Relaxed surfaces of Ba2Cu2Cd2S5 (C2/m)

Miller indices refer to the conventional cell with roughly a = 13.4 Å, b = 4.1 Å, c = 9.5 Å, beta = 95.2°. A slab's termination, or an adsorbate's site, needn't be the most stable one. Unless it was free, the lattice is the bulk crystal's, which may come from another functional.

A (20-3) slab (8 Ba, 8 Cd, 8 Cu and 20 S atoms), relaxed in r2SCAN with the first 22 atoms held:
44
Lattice="4.0504 0 0 2.0252 21.8196 0 0 0 25.1642" pbc="T T F"
Cu 2.025 3.962 10.709
Ba 2.025 0.121 10.976
S 2.025 6.365 11.079
Cd 4.05 12.954 11.082
S 2.025 19.483 11.127
S 2.025 11.454 11.228
S 4.05 15.469 11.177
S 4.05 2.753 11.275
Cd 4.05 17.983 11.273
Ba 4.05 8.997 11.379
Cu 4.05 5.155 11.646
Cu 2.025 19.431 13.519
Ba 2.025 15.589 13.785
S 4.05 0.014 13.889
Cd 2.025 6.603 13.892
S 4.05 13.132 13.936
S 4.05 5.103 14.037
S 2.025 9.118 13.987
Cd 2.025 11.632 14.082
S 4.05 18.221 14.085
Ba 2.025 2.646 14.188
Cu 4.05 20.624 14.455
S 2.025 4.045 8.133
Cu 4.05 10.133 8.238
S 4.05 17.807 8.158
S 4.05 12.731 8.334
Cd 2.025 19.359 8.339
S 2.025 9.069 8.381
Cd 4.05 2.505 8.478
Ba 4.05 6.427 8.498
S 4.05 0.045 8.601
Cu 2.025 11.59 8.73
Ba 2.025 15.266 8.697
Cu 4.05 12.996 16.434
Ba 4.05 9.32 16.467
S 4.05 2.722 16.564
Cd 4.05 0.261 16.686
Ba 2.025 18.159 16.666
Cd 4.05 5.227 16.825
S 2.025 11.855 16.83
S 4.05 15.517 16.783
Cu 2.025 14.453 16.926
S 2.025 6.78 17.006
S 4.05 20.541 17.031

A (10-1) slab (12 Ba, 12 Cd, 12 Cu and 30 S atoms), relaxed in r2SCAN with the first 28 atoms held:
66
Lattice="8.1009 0 0 0 15.7217 0 0 0 27.4969" pbc="T T F"
S 0 3.228 11.623
S 4.05 3.228 11.623
Cu 0 5.658 11.558
Cu 4.05 5.658 11.558
Ba 2.025 0.585 11.799
Ba 6.076 0.585 11.799
S 0 13.916 12.387
S 4.05 13.916 12.387
Cd 2.025 12.466 12.798
Cd 6.076 12.466 12.798
S 2.025 9.975 13.154
S 6.076 9.975 13.154
Cd 2.025 7.484 13.509
Cd 6.076 7.484 13.509
S 0 6.034 13.92
S 4.05 6.034 13.92
Ba 2.025 3.643 14.508
Ba 6.076 3.643 14.508
S 0 1 14.684
S 4.05 1 14.684
Cu 0 14.292 14.749
Cu 4.05 14.292 14.749
S 2.025 13.203 15.522
S 6.076 13.203 15.522
Cu 2.025 15.633 15.457
Cu 6.076 15.633 15.457
Ba 0 10.559 15.698
Ba 4.05 10.559 15.698
S 1.999 3.689 8.316
S 6.1 3.685 8.311
Ba 8.096 5.847 8.461
Cd 0 2.229 8.701
Cd 4.049 2.392 8.87
S 4.05 0.01 9.498
S 0.001 15.668 9.511
Cd 8.098 13.204 9.636
S 2.039 11.677 9.717
S 6.062 11.672 9.686
Cd 4.054 13.26 9.655
Cu 2.027 4.113 10.673
Cu 6.076 4.079 10.675
S 1.985 6.838 10.758
S 6.116 6.847 10.753
Ba 4.054 9.349 10.758
Ba 8.096 9.5 10.869
S 6.069 8.229 16.117
S 1.997 8.085 16.271
Cd 7.955 6.714 16.757
Cd 4.168 6.771 16.843
S 0.068 4.152 17.046
S 3.99 4.172 17.05
Cd 0.016 1.667 17.304
Cd 4.094 1.684 17.314
S 6.112 0.323 18.042
S 2.054 0.355 18.079
Ba 0.06 13.574 18.09
Ba 4.098 13.627 18.076
Cu 1.802 9.031 18.511
S 2.222 11.234 18.481
S 6.06 11.267 18.639
Cu 7.522 9.716 19.01
Cu 4.197 9.966 18.985
Ba 2.023 5.265 19.19
Cu 5.978 7.801 19.315
S 0.057 7.627 19.361
S 3.841 7.709 19.381
